Relaxed structures from a DFT study of an O vacancy in amorphous Ga-Zn oxide (Ga:Zn = 1:1)

They can include metastable forms and reference structures, such as a clean host or a free molecule. Learned potentials proposed many of the starting structures, and made any amorphous part.

A periodic cell (Ga36O89Zn36, charge +2), relaxed in HSE06:
161
Lattice="12.6629 0 0 0 12.6629 0 0 0 12.6629" pbc="T T T"
O 12.064 12.07 0.029
Zn 4.125 6.501 0.134
Ga 1.24 5.199 0.196
O 9.311 0.913 0.316
O 0.871 7.006 0.279
Ga 0.597 10.699 0.324
Zn 7.683 12.519 0.271
O 6.581 1.582 0.403
Ga 3.655 9.971 0.557
Zn 2.194 0.49 0.7
O 2.307 11.198 0.681
O 3.737 1.595 0.946
Ga 10.9 0.474 1.058
O 11.9 2.049 1.149
Ga 12.311 8.011 1.139
O 7.943 3.827 1.268
O 8.89 6.404 1.345
Ga 7.711 9.477 1.415
O 0.312 4.351 1.533
Ga 9.551 4.594 1.511
Ga 6.989 6.3 1.495
O 7.22 11.208 1.623
O 0.439 9.556 1.759
O 6.583 8.12 2.007
O 4.181 6.526 2.145
Zn 6.786 2.59 2.183
O 3.856 9.443 2.278
O 1.229 0.755 2.417
O 9.303 9.254 2.408
Ga 0.539 2.578 2.499
O 10.46 12.313 2.642
Ga 3.628 2.192 2.69
O 5.055 3.351 2.669
O 11.694 7.346 2.774
Zn 9.648 7.381 2.946
Ga 4.936 8.062 2.863
O 2.252 3.333 2.958
O 10.521 4.533 2.999
Zn 1.986 9.584 2.966
Zn 12.304 5.295 3.094
O 6.476 5.603 3.143
Ga 4.632 5.057 3.2
Ga 10.035 10.643 3.342
Zn 6.912 12.028 3.313
O 7.474 1.262 3.536
Zn 9.363 0.652 3.915
Ga 1.822 0.005 4.013
O 3.458 0.927 4.059
O 12.579 2.944 4.233
Ga 12.19 8.404 4.298
O 2.421 10.923 4.3
O 11.491 10.115 4.36
O 8.915 6.585 4.454
O 1.37 8.433 4.543
O 8.764 11.392 4.494
Ga 7.612 5.358 4.608
Zn 10.307 3.513 4.653
O 8.271 3.667 4.728
O 4.893 8.34 4.671
O 6.056 11.101 4.714
Zn 1.775 3.856 4.77
O 3.671 5.299 4.76
O 0.685 5.609 4.799
Zn 4.311 10.432 4.865
Ga 7.186 2.265 5.168
Zn 2.36 6.736 5.196
O 10.358 1.562 5.346
O 0.548 0.023 5.362
O 5.526 2.805 5.521
O 11.289 7.583 5.643
Ga 7.554 10.607 5.701
Zn 4.064 1.573 5.78
Zn 12.436 1.775 5.797
Zn 11.809 11.447 5.785
Ga 6.154 7.76 5.915
O 7.735 8.778 5.889
O 6.583 5.955 6.04
Zn 9.318 7.602 6.031
Zn 1.67 9.889 5.969
Ga 12.038 5.933 6.071
O 10.866 4.543 6.233
O 2.699 3.039 6.321
Zn 4.517 4.343 6.263
O 7.794 0.992 6.393
O 3.473 10.306 6.696
Ga 9.597 0.777 6.851
O 4.785 0.272 7.021
O 10.453 11.813 7.048
O 2.574 7.13 7.095
O 7.287 11.154 7.436
Ga 6.553 0.189 7.59
O 5.467 8.154 7.571
O 0.547 9.6 7.567
O 0.155 2.324 7.669
Ga 9.875 4.819 7.736
O 9.392 6.624 7.749
Zn 3.573 8.659 7.746
O 8.373 3.834 7.833
O 12.44 6.299 7.791
Zn 6.898 5.036 7.887
Ga 3.936 11.595 7.934
Ga 1.855 2.969 7.961
O 5.085 4.355 8.074
Ga 12.621 8.035 8.358
O 9.83 1.307 8.602
Zn 6.583 9.557 8.565
Ga 2.274 6.287 8.675
O 1.699 4.551 8.919
O 2.537 12.176 8.918
O 6.55 1.387 8.98
Zn 11.459 2.323 9.041
Zn 5.092 2.674 9.041
Zn 10.652 11.771 8.97
Zn 8.214 2.362 9.123
Zn 5.278 6.777 9.058
O 5.232 11.046 9.144
O 3.083 2.345 9.239
Zn 1.254 10.696 9.171
Ga 9.467 7.609 9.275
O 10.78 4.365 9.368
O 11.145 8.454 9.432
O 2.798 9.341 9.439
O 8.168 8.835 9.531
O 12.478 11.985 9.593
Zn 12.623 5.214 9.671
O 6.902 5.954 9.71
O 0.959 7.156 9.752
O 3.654 6.24 9.861
Ga 2.833 0.789 10.176
O 5.636 8.449 10.163
Zn 3.324 4.404 10.557
O 10.191 10.83 10.61
Ga 4.13 9.231 10.653
O 8.192 3.52 10.822
Ga 9.62 4.696 10.818
O 9.421 6.518 10.822
Ga 5.566 11.832 10.776
Zn 8.385 10.256 10.887
O 4.486 0.632 11.034
O 11.636 1.918 10.954
Ga 11.382 9.52 10.971
Ga 12.529 0.322 11.088
O 5.028 3.378 11.077
Zn 6.48 4.673 11.102
Zn 7.04 7.543 11.078
O 7.299 11.791 11.193
Zn 1.578 8.008 11.357
O 0.528 9.774 11.358
O 1.602 0.793 11.514
O 0.275 4.42 11.468
O 4.69 10.572 11.854
O 3.36 8.363 12.209
Ga 4.968 1.951 12.285
Ga 11.885 3.182 12.33
O 2.968 5.032 12.379
O 8.029 8.859 12.355
Zn 8.341 2.492 12.482
O 10.322 4.22 12.492
O 6.176 6.161 12.51
Zn 9.473 7.527 12.494
O 11.067 8.545 12.553

A periodic cell (Ga36O89Zn36, charge +2), relaxed in r2SCAN:
161
Lattice="12.6629 0 0 0 12.6629 0 0 0 12.6629" pbc="T T T"
O 12.071 12.028 0.016
Ga 1.376 5.177 0.106
Ga 0.587 10.604 0.135
Zn 7.624 12.419 0.249
O 6.646 1.539 0.28
O 2.321 11.201 0.285
Zn 2.357 0.475 0.392
O 9.322 0.704 0.422
O 3.665 1.925 0.394
Ga 3.504 9.829 0.448
Ga 12.311 7.869 0.983
Ga 10.934 0.316 1.176
O 11.937 1.908 1.238
O 8.233 3.652 1.218
O 0.494 4.151 1.409
Ga 7.088 6.392 1.546
O 8.967 6.38 1.478
O 0.516 9.422 1.546
Ga 9.711 4.601 1.588
Ga 7.742 9.578 1.608
O 7.107 11.271 1.713
O 4.347 6.523 1.973
Zn 6.957 2.558 2.073
O 6.618 8.172 2.095
O 1.516 0.609 2.163
Ga 3.92 2.249 2.188
O 3.748 9.369 2.184
Ga 0.736 2.35 2.403
O 5.256 3.455 2.369
O 11.732 6.959 2.439
O 9.338 9.236 2.524
O 4.388 0.541 2.85
Ga 4.897 8.082 2.791
O 10.597 12.149 2.81
O 2.471 3.029 2.965
Zn 12.398 5.218 3.033
Zn 9.953 7.406 3.005
Zn 1.819 9.383 2.977
O 10.659 4.331 3.089
Ga 4.791 5.08 3.06
O 6.638 5.604 3.15
Zn 6.149 12.287 3.112
Ga 2.703 0.002 3.429
O 7.41 1.239 3.491
Ga 10.149 10.482 3.595
Zn 9.168 0.425 3.849
O 2.521 10.895 4.007
O 0.079 2.522 4.154
O 1.376 8.159 4.403
O 3.888 5.348 4.623
Ga 7.811 5.41 4.554
O 9.194 6.612 4.56
O 4.798 8.317 4.635
Zn 1.822 3.413 4.749
Zn 10.334 3.375 4.73
O 0.846 5.212 4.75
O 5.939 11.132 4.654
O 8.86 11.295 4.681
O 8.293 3.667 4.782
O 11.295 9.651 4.803
Zn 4.252 10.276 4.817
Zn 2.418 6.583 4.955
O 2.439 0.643 5.137
Ga 7.128 2.267 5.08
Zn 12.337 1.056 5.209
O 10.315 1.404 5.268
O 5.417 2.689 5.428
Ga 12.63 8.49 5.487
Ga 7.427 10.707 5.666
Zn 1.806 11.505 5.774
Zn 3.952 1.517 5.871
O 6.814 6.098 5.993
Ga 5.965 7.745 5.954
Zn 4.494 4.322 6.142
O 7.501 8.861 6.082
Zn 8.898 7.523 6.183
O 7.742 1.015 6.345
Ga 12.599 5.308 6.346
O 0.083 12.198 6.254
O 2.787 3.175 6.418
O 11.067 4.294 6.377
Zn 11.342 10.784 6.491
O 11.972 7.044 6.57
O 3.287 10.474 6.639
Ga 9.543 0.771 6.84
O 2.405 7.113 6.84
O 12.631 9.43 7.157
O 4.734 0.36 7.253
O 9.937 11.701 7.32
Zn 3.285 8.711 7.428
O 6.988 11.197 7.432
Ga 6.535 0.328 7.602
O 5.233 8.058 7.633
O 8.452 3.786 7.747
Ga 9.944 4.78 7.731
Zn 7.033 5.03 7.677
O 9.375 6.584 7.793
O 5.197 4.501 7.904
O 0.938 4.866 7.94
Ga 1.814 3.172 7.967
Ga 3.855 11.6 7.988
Zn 0.58 0.106 8.08
O 0.361 2.078 8.098
Ga 11.997 8.039 8.231
Zn 6.453 9.529 8.341
Ga 2.069 6.531 8.518
O 9.807 1.383 8.594
O 2.404 12.419 8.749
Zn 5.163 2.874 8.94
O 6.574 1.543 8.969
Zn 5.079 6.393 9.002
Zn 11.443 2.304 9.197
Zn 8.25 2.454 9.161
Zn 10.234 11.951 9.209
O 2.661 8.527 9.306
O 4.84 10.613 9.257
O 3.042 2.691 9.354
O 10.835 4.41 9.403
O 7.074 5.99 9.441
O 0.444 7.011 9.399
Ga 8.658 7.213 9.396
O 10.663 8.435 9.397
O 3.288 5.675 9.495
O 12.098 12.349 9.531
O 7.663 8.761 9.696
Zn 12.644 5.124 9.816
Ga 2.776 0.969 10.07
Ga 3.972 8.957 10.507
Zn 3.374 4.22 10.741
O 5.077 7.519 10.676
O 4.458 0.55 10.835
O 10.021 10.856 10.752
Ga 5.388 11.605 10.795
O 5.284 3.468 10.907
O 8.356 3.502 10.88
Ga 11.175 9.441 10.892
Zn 8.257 10.226 10.921
Ga 9.786 4.678 10.96
O 9.273 6.431 10.97
Zn 1.322 8.044 11.012
O 11.462 2.004 11.146
Zn 6.762 4.816 11.069
O 7.143 11.773 11.119
Ga 12.405 0.403 11.152
O 0.324 9.733 11.179
O 1.506 0.915 11.36
O 0.591 4.18 11.358
Zn 6.725 7.894 11.466
O 4.779 10.185 11.809
Ga 5.157 1.945 11.977
O 3.012 8.33 12.119
O 3.146 5.05 12.443
Zn 8.546 2.332 12.455
Ga 12.063 3.186 12.5
O 6.403 6.137 12.533
Zn 4.223 6.632 12.542
O 0.679 6.851 12.52
O 10.976 8.539 12.531
O 7.992 8.942 12.5
O 10.619 4.398 12.59
Zn 9.415 7.511 12.586

A periodic cell (Ga36O89Zn36, charge +2), relaxed in HSE06:
161
Lattice="12.6629 0 0 0 12.6629 0 0 0 12.6629" pbc="T T T"
O 12.082 12.032 0.033
Ga 1.368 5.189 0.085
Ga 0.596 10.606 0.162
O 6.644 1.543 0.279
O 2.323 11.202 0.344
Zn 7.635 12.421 0.259
Zn 2.365 0.475 0.4
O 9.331 0.708 0.424
O 3.673 1.923 0.406
Ga 3.527 9.855 0.48
Ga 12.326 7.867 0.95
Ga 10.937 0.319 1.18
O 11.941 1.91 1.238
O 8.234 3.648 1.23
O 0.492 4.154 1.384
Ga 7.089 6.397 1.549
O 8.962 6.378 1.464
Ga 9.704 4.605 1.585
O 0.509 9.413 1.554
Ga 7.748 9.577 1.614
O 7.114 11.266 1.718
O 4.354 6.528 1.993
Zn 6.947 2.558 2.076
O 6.623 8.173 2.094
O 1.52 0.611 2.169
Ga 3.912 2.245 2.197
O 3.775 9.378 2.205
Ga 0.733 2.339 2.405
O 5.246 3.451 2.382
O 11.727 6.947 2.393
O 9.342 9.236 2.522
O 4.377 0.537 2.849
Ga 4.912 8.085 2.803
O 10.592 12.145 2.807
O 2.459 3.029 2.95
Zn 12.391 5.214 3.004
Zn 9.957 7.4 2.991
Zn 1.829 9.376 2.971
O 10.647 4.331 3.085
Ga 4.794 5.08 3.063
O 6.639 5.603 3.146
Zn 6.141 12.277 3.116
Ga 2.699 12.647 3.427
O 7.411 1.238 3.496
Ga 10.15 10.48 3.588
Zn 9.166 0.412 3.86
O 2.521 10.885 4.011
O 0.082 2.51 4.151
O 1.371 8.134 4.376
O 3.88 5.331 4.617
Ga 7.8 5.424 4.557
O 9.18 6.624 4.555
O 4.808 8.308 4.641
Zn 1.813 3.41 4.734
Zn 10.3 3.383 4.731
O 0.831 5.206 4.74
O 5.936 11.122 4.657
O 8.86 11.278 4.678
O 8.269 3.679 4.794
O 11.297 9.646 4.788
Zn 4.248 10.259 4.844
Zn 2.415 6.577 4.949
O 2.445 0.625 5.128
Ga 7.129 2.26 5.079
Zn 12.323 1.055 5.217
O 10.307 1.406 5.274
O 5.417 2.668 5.419
Ga 12.634 8.488 5.454
Ga 7.425 10.697 5.658
Zn 1.819 11.494 5.779
Zn 3.956 1.49 5.864
O 6.805 6.106 5.995
Ga 5.953 7.75 5.974
Zn 4.478 4.283 6.125
O 7.488 8.858 6.085
Zn 8.888 7.524 6.187
O 7.749 1.022 6.349
Ga 12.557 5.305 6.308
O 0.099 12.2 6.256
O 2.77 3.144 6.405
O 11.024 4.321 6.378
Zn 11.372 10.781 6.473
O 11.995 7.054 6.562
O 3.29 10.46 6.664
Ga 9.545 0.761 6.844
O 2.438 7.11 6.84
O 0.038 9.436 7.101
O 4.743 0.341 7.238
O 9.973 11.703 7.314
O 7.021 11.204 7.42
Zn 3.24 8.714 7.535
Ga 6.538 0.32 7.59
O 5.226 8.075 7.646
Ga 9.921 4.796 7.749
Zn 6.985 5 7.659
O 8.435 3.803 7.775
O 9.338 6.59 7.812
Ga 1.795 3.11 7.944
O 5.159 4.479 7.893
O 0.919 4.812 7.89
Ga 3.863 11.596 7.996
Zn 0.582 0.082 8.092
O 0.335 2.053 8.078
Ga 12.09 8.071 8.211
Zn 6.458 9.551 8.347
Ga 2.032 6.34 8.403
O 9.798 1.381 8.59
O 2.42 12.44 8.742
Zn 5.155 2.861 8.94
O 6.568 1.532 8.957
Zn 5.056 6.448 9.006
Zn 11.437 2.273 9.209
Zn 8.242 2.443 9.16
Zn 10.248 11.93 9.207
O 3.015 2.69 9.349
O 0.517 6.989 9.342
O 4.9 10.671 9.254
O 10.823 4.423 9.409
O 7.008 5.956 9.438
Ga 8.534 7.147 9.388
O 10.786 8.486 9.365
O 2.657 8.722 9.395
O 3.282 5.723 9.497
O 12.098 12.368 9.549
O 7.663 8.748 9.694
Zn 12.598 5.173 9.846
Ga 2.783 0.97 10.076
Ga 3.996 9.013 10.561
Zn 3.379 4.24 10.721
O 5.084 7.565 10.68
O 10.035 10.837 10.748
O 4.467 0.57 10.839
Ga 5.417 11.641 10.793
O 5.269 3.462 10.906
O 8.345 3.499 10.885
O 9.24 6.423 10.945
Ga 11.216 9.445 10.88
Zn 8.277 10.21 10.924
Ga 9.768 4.674 10.959
Zn 1.39 8.08 10.961
Zn 6.741 4.803 11.092
O 7.166 11.765 11.134
Ga 12.416 0.402 11.172
O 11.487 2.006 11.156
O 0.348 9.743 11.215
O 1.52 0.897 11.364
O 0.569 4.199 11.352
Zn 6.711 7.905 11.505
O 4.774 10.25 11.826
Ga 5.153 1.952 11.988
O 3.057 8.347 12.174
O 3.135 5.059 12.427
Zn 8.54 2.334 12.468
Ga 12.062 3.197 12.507
O 6.398 6.141 12.543
O 0.709 6.872 12.483
O 10.987 8.517 12.502
O 7.995 8.941 12.51
O 10.602 4.393 12.585
Zn 4.19 6.651 12.578
Zn 9.418 7.509 12.563

A periodic cell (Ga36O89Zn36, charge +2), relaxed in r2SCAN:
161
Lattice="12.6629 0 0 0 12.6629 0 0 0 12.6629" pbc="T T T"
O 12.123 12.026 0.04
Zn 4.135 6.537 0.136
Ga 1.385 5.149 0.154
Ga 0.654 10.605 0.178
O 6.63 1.503 0.338
O 2.403 11.149 0.301
Zn 7.638 12.403 0.318
Zn 2.304 0.425 0.442
O 9.336 0.701 0.386
Ga 3.644 9.812 0.418
O 3.613 1.85 0.488
Ga 12.387 7.846 0.915
O 7.993 3.751 1.029
Ga 10.955 0.34 1.148
O 11.923 1.931 1.24
O 0.459 4.138 1.439
O 8.871 6.394 1.404
Ga 9.559 4.63 1.502
Ga 7.029 6.475 1.636
O 0.498 9.416 1.57
Ga 7.743 9.551 1.638
O 7.108 11.247 1.747
Zn 6.884 2.548 2.08
O 4.145 6.54 2.136
O 6.543 8.21 2.132
O 1.484 0.597 2.216
O 11.639 6.86 2.227
O 3.765 9.407 2.177
Ga 3.84 2.219 2.274
O 5.17 3.436 2.402
Ga 0.703 2.349 2.459
O 9.367 9.229 2.516
O 10.5 12.232 2.742
O 4.351 0.534 2.947
Zn 12.287 5.165 2.915
Ga 4.831 8.095 2.857
Zn 1.87 9.402 2.948
O 10.494 4.272 2.991
O 2.414 3.039 3.05
Ga 4.621 5.04 3.126
O 6.457 5.551 3.099
Zn 10.011 7.367 3.082
Zn 6.098 12.245 3.128
O 7.346 1.233 3.484
Ga 10.139 10.567 3.508
Ga 2.66 12.647 3.499
Zn 9.126 0.446 3.867
O 2.528 10.879 4.057
O 0.031 2.539 4.202
O 8.73 6.708 4.317
O 1.385 8.182 4.366
Ga 7.607 5.345 4.51
Zn 10.189 3.282 4.643
O 11.543 10.123 4.591
O 3.696 5.249 4.692
O 0.643 5.31 4.691
O 4.785 8.319 4.678
O 5.931 11.092 4.662
O 8.854 11.3 4.66
Zn 1.727 3.559 4.836
O 8.147 3.631 4.77
Zn 4.242 10.259 4.916
Zn 2.294 6.588 5.021
Ga 7.023 2.215 5.085
O 11.112 7.341 5.107
Ga 12.458 8.61 5.125
O 2.358 0.635 5.195
Zn 12.398 1.065 5.299
O 10.312 1.36 5.27
O 5.36 2.702 5.548
Ga 7.441 10.667 5.64
Ga 11.89 5.748 5.776
Zn 1.796 11.46 5.825
Zn 3.862 1.528 5.942
O 6.498 5.957 5.895
Zn 9.194 7.585 5.95
Ga 6.048 7.763 5.914
O 7.597 8.824 6.018
O 10.704 4.402 6.136
Zn 4.488 4.359 6.244
O 7.74 1.043 6.364
O 0.104 12.18 6.355
O 2.76 3.194 6.486
Zn 11.359 10.787 6.471
O 3.255 10.411 6.702
Ga 9.544 0.741 6.846
O 2.423 7.023 6.938
O 12.471 9.148 6.962
O 4.727 0.294 7.208
O 7.048 11.199 7.393
O 9.965 11.684 7.352
Zn 7.145 5.06 7.466
O 11.676 6.273 7.548
Ga 6.517 0.306 7.586
O 5.277 8.085 7.569
Zn 3.252 8.644 7.556
O 8.996 6.702 7.731
Ga 10.098 5.06 7.778
O 5.342 4.628 8.046
Ga 3.879 11.545 8.021
Ga 1.821 3.046 8.062
O 8.55 4.066 8.068
Zn 0.596 0.032 8.175
O 0.345 1.978 8.164
Ga 12.18 7.885 8.258
Zn 6.526 9.521 8.329
O 1.074 4.651 8.368
Ga 2.042 6.194 8.497
O 9.808 1.397 8.594
Zn 4.974 6.451 8.825
O 2.449 12.399 8.788
O 6.577 1.564 8.936
Zn 8.249 2.486 9.13
Zn 5.237 2.938 9.078
Zn 11.421 2.381 9.213
O 5.021 10.685 9.232
Zn 10.243 11.964 9.239
Ga 9.152 7.676 9.287
O 3.155 2.646 9.414
O 10.841 8.455 9.415
O 2.83 8.816 9.445
O 10.815 4.455 9.497
O 0.656 7.063 9.509
O 7.858 8.903 9.62
O 12.127 12.201 9.608
O 3.356 5.821 9.679
Zn 12.623 5.161 9.892
Ga 2.828 0.928 10.115
O 5.515 7.604 10.273
Ga 4.274 8.912 10.514
Zn 3.424 4.242 10.778
O 8.957 6.518 10.824
O 10.06 10.832 10.78
Ga 5.502 11.617 10.784
O 4.482 0.492 10.903
O 8.257 3.502 10.926
Ga 9.62 4.758 10.891
Ga 11.304 9.52 10.927
Zn 1.59 8.085 10.97
Zn 8.276 10.245 11.016
O 5.29 3.399 11.095
O 7.242 11.846 11.148
Ga 12.429 0.402 11.156
O 11.454 1.98 11.151
O 0.439 9.714 11.237
O 1.53 0.894 11.38
Zn 6.967 7.649 11.412
O 0.531 4.2 11.45
O 4.943 10.189 11.819
Zn 6.732 4.352 12.02
Ga 5.089 1.83 12.085
O 3.347 8.22 12.12
Zn 8.587 2.262 12.389
O 11.048 8.427 12.416
Ga 11.988 3.213 12.504
O 10.485 4.411 12.529
O 3.16 4.916 12.547
O 8 8.903 12.526
O 6.25 6.136 12.648
O 0.922 6.904 12.572
Zn 9.452 7.515 12.595

A periodic cell (Ga36O89Zn36, charge +2), relaxed in HSE06:
161
Lattice="12.6629 0 0 0 12.6629 0 0 0 12.6629" pbc="T T T"
O 12.124 12.028 0.043
Ga 1.368 5.149 0.157
Zn 4.116 6.528 0.154
Ga 0.646 10.605 0.188
O 6.63 1.509 0.334
O 2.393 11.139 0.31
Zn 7.637 12.408 0.315
Zn 2.317 0.418 0.437
O 9.34 0.7 0.377
Ga 3.631 9.805 0.414
O 3.625 1.845 0.484
Ga 12.385 7.846 0.923
O 7.99 3.749 1.033
Ga 10.952 0.341 1.145
O 11.927 1.925 1.236
O 0.454 4.133 1.442
O 8.864 6.388 1.398
Ga 9.552 4.63 1.502
Ga 7.025 6.475 1.63
O 0.494 9.415 1.573
Ga 7.743 9.551 1.631
O 7.108 11.243 1.74
Zn 6.869 2.552 2.079
O 4.166 6.54 2.142
O 6.548 8.209 2.126
O 1.497 0.602 2.207
O 11.636 6.861 2.231
O 3.759 9.39 2.166
Ga 3.833 2.223 2.266
O 5.159 3.439 2.411
Ga 0.704 2.343 2.455
O 9.363 9.239 2.512
O 10.496 12.231 2.736
O 4.351 0.538 2.928
Zn 12.276 5.159 2.914
Ga 4.841 8.1 2.853
O 2.41 3.035 3.042
O 10.48 4.267 2.989
Zn 1.868 9.395 2.956
Ga 4.629 5.044 3.135
O 6.466 5.546 3.09
Zn 10.004 7.374 3.073
Zn 6.099 12.245 3.124
O 7.348 1.244 3.488
Ga 10.136 10.571 3.506
Ga 2.669 12.648 3.486
Zn 9.123 0.441 3.872
O 2.537 10.883 4.044
O 0.04 2.52 4.194
O 8.741 6.705 4.316
O 1.373 8.183 4.377
Ga 7.606 5.357 4.504
O 11.528 10.113 4.593
Zn 10.16 3.302 4.657
O 0.633 5.302 4.699
O 3.705 5.26 4.694
O 4.808 8.331 4.667
O 5.932 11.104 4.666
O 8.849 11.298 4.654
Zn 1.712 3.539 4.83
O 8.13 3.644 4.786
Zn 4.247 10.262 4.916
Zn 2.276 6.579 5.038
Ga 7.023 2.216 5.087
O 11.117 7.334 5.122
Ga 12.448 8.607 5.13
O 2.379 0.63 5.178
Zn 12.363 1.056 5.291
O 10.299 1.367 5.275
O 5.364 2.699 5.552
Ga 7.439 10.672 5.638
Ga 11.887 5.746 5.783
Zn 1.811 11.472 5.81
Zn 3.868 1.523 5.946
O 6.52 5.978 5.893
Zn 9.188 7.585 5.95
Ga 6.053 7.772 5.913
O 7.595 8.833 6.011
O 10.7 4.41 6.145
Zn 4.468 4.343 6.241
O 7.74 1.048 6.364
O 0.117 12.184 6.353
O 2.749 3.184 6.485
Zn 11.375 10.791 6.472
O 3.259 10.419 6.702
Ga 9.539 0.74 6.849
O 2.434 7.021 6.952
O 12.46 9.137 6.965
O 4.733 0.292 7.212
O 9.978 11.692 7.348
Zn 7.131 5.03 7.445
O 7.054 11.207 7.388
Ga 6.519 0.309 7.583
O 11.698 6.258 7.557
O 5.28 8.093 7.56
Zn 3.253 8.653 7.558
O 9.029 6.713 7.734
Ga 10.098 5.068 7.783
O 5.336 4.63 8.038
Ga 3.883 11.548 8.02
Ga 1.826 3.048 8.067
O 8.549 4.084 8.078
Zn 0.602 0.044 8.175
O 0.351 1.987 8.171
Ga 12.178 7.877 8.259
Zn 6.529 9.526 8.33
O 1.102 4.652 8.394
Ga 2.048 6.205 8.512
O 9.806 1.402 8.587
Zn 4.972 6.463 8.816
O 2.458 12.406 8.783
O 6.582 1.572 8.922
Zn 8.253 2.493 9.125
Zn 5.234 2.939 9.079
Zn 11.421 2.369 9.218
O 5.026 10.697 9.224
Zn 10.257 11.962 9.236
Ga 9.16 7.675 9.29
O 3.156 2.64 9.414
O 10.851 8.441 9.426
O 2.836 8.816 9.449
O 10.809 4.46 9.5
O 0.66 7.066 9.509
O 7.87 8.901 9.61
O 12.131 12.222 9.61
O 3.368 5.828 9.681
Zn 12.619 5.16 9.884
Ga 2.835 0.926 10.113
O 5.529 7.622 10.257
Ga 4.27 8.897 10.522
Zn 3.428 4.25 10.78
O 8.96 6.515 10.822
O 10.065 10.815 10.766
Ga 5.493 11.609 10.783
O 4.487 0.49 10.901
O 8.26 3.504 10.928
Ga 9.618 4.756 10.89
Ga 11.304 9.508 10.933
Zn 1.583 8.092 10.974
Zn 8.279 10.239 11.008
O 5.287 3.396 11.097
Ga 12.44 0.402 11.163
O 11.471 1.978 11.155
O 7.227 11.824 11.159
O 0.431 9.714 11.251
O 1.541 0.881 11.376
Zn 6.969 7.635 11.41
O 0.506 4.214 11.461
O 4.914 10.19 11.808
Zn 6.733 4.347 12.02
Ga 5.093 1.826 12.079
O 3.346 8.213 12.121
Zn 8.585 2.268 12.401
O 11.05 8.419 12.421
Ga 11.981 3.212 12.508
O 10.47 4.396 12.531
O 3.138 4.917 12.546
O 7.998 8.898 12.524
O 6.252 6.133 12.646
O 0.923 6.907 12.59
Zn 9.449 7.514 12.592
